Relaxed crystal structures

Ca2CoRuO5 (Cc), relaxed in r2SCAN+U:
{"group": "Cc", "cell": {"a": 15.649, "b": 5.638, "c": 5.484, "beta": 109.77}, "sites": [["Ca", "4a", 0, 0.23, 0], ["Ca", "4a", 0.2288, 0.2691, 0.3014], ["Co", "4a", 0.3615, 0.1818, 0.9479], ["Ru", "4a", 0.1139, 0.2503, 0.6448], ["O", "4a", 0.0902, 0.4643, 0.3328], ["O", "4a", 0.1369, 0.04, 0.958], ["O", "4a", 0.2453, 0.3331, 0.7447], ["O", "4a", 0.3614, 0.1322, 0.3018], ["O", "4a", 0.483, 0.3312, 0.0296]]}

Ca2CoVO5 (Ima2), relaxed in r2SCAN+U:
{"group": "Ima2", "cell": {"a": 14.451, "b": 5.605, "c": 5.423}, "sites": [["Ca", "8c", 0.1098, 0.0228, 0], ["Co", "4b", 0.25, 0.5724, 0.0371], ["V", "4a", 0, 0, 0.4908], ["O", "4b", 0.25, 0.6057, 0.3961], ["O", "8c", 0.0166, 0.7408, 0.2355], ["O", "8c", 0.1273, 0.0644, 0.4569]]}

CaCoV2O5 (C2221), relaxed in r2SCAN+U:
{"group": "C222_1", "cell": {"a": 3.057, "b": 10.006, "c": 12.43}, "sites": [["Ca", "4b", 0, 0.0219, 0.25], ["Co", "4a", 0.4969, 0, 0], ["V", "8c", 0.008, 0.229, 0.6079], ["O", "4b", 0, 0.6954, 0.25], ["O", "8c", 0.0056, 0.4001, 0.137], ["O", "8c", 0.0197, 0.1488, 0.4494]]}

Ca2CoTcO5 (Pnma), relaxed in r2SCAN:
{"group": "Pnma", "cell": {"a": 5.522, "b": 14.709, "c": 5.581}, "sites": [["Ca", "8d", 0.455, 0.1192, 0.0161], ["Tc", "4a", 0, 0, 0], ["Co", "4c", 0.9396, 0.25, 0.939], ["O", "8d", 0.2889, 0.9772, 0.211], ["O", "8d", 0.0314, 0.1334, 0.0835], ["O", "4c", 0.5986, 0.25, 0.8749]]}

Sr2CoTcO5 (Pnma), relaxed in r2SCAN+U:
{"group": "Pnma", "cell": {"a": 5.565, "b": 15.587, "c": 5.719}, "sites": [["Sr", "8d", 0.4937, 0.1153, 0.0157], ["Tc", "4a", 0, 0, 0], ["Co", "4c", 0.9583, 0.25, 0.9298], ["O", "8d", 0.2504, 0.989, 0.2495], ["O", "8d", 0.0114, 0.1297, 0.0489], ["O", "4c", 0.6159, 0.25, 0.8747]]}

Cd2CoVO5 (Cc), relaxed in r2SCAN:
{"group": "Cc", "cell": {"a": 15.066, "b": 5.56, "c": 5.492, "beta": 110.27}, "sites": [["Cd", "4a", 0, 0.2301, 0], ["Cd", "4a", 0.2293, 0.2704, 0.2669], ["Co", "4a", 0.3619, 0.1855, 0.9045], ["V", "4a", 0.1123, 0.2505, 0.6217], ["O", "4a", 0.0899, 0.4717, 0.3005], ["O", "4a", 0.1371, 0.0522, 0.9253], ["O", "4a", 0.2429, 0.3271, 0.6945], ["O", "4a", 0.3638, 0.1309, 0.2559], ["O", "4a", 0.4856, 0.3296, -0.0261]]}

Pb2CoVO5 (Pnma), relaxed in r2SCAN+U:
{"group": "Pnma", "cell": {"a": 5.72, "b": 3.903, "c": 21.464}, "sites": [["Pb", "4c", -0.0003, 0.75, 0.1773], ["Pb", "4c", 0.4924, 0.75, 0.07], ["V", "4c", 0.5409, 0.25, 0.1878], ["Co", "4c", 0.0131, 0.25, 0.0513], ["O", "4c", 0.8271, 0.25, 0.2539], ["O", "4c", 0.5729, 0.75, 0.1812], ["O", "4c", 0.3421, 0.25, 0.1161], ["O", "4c", 0.8182, 0.25, 0.1286], ["O", "4c", 0.1036, 0.75, 0.0387]]}
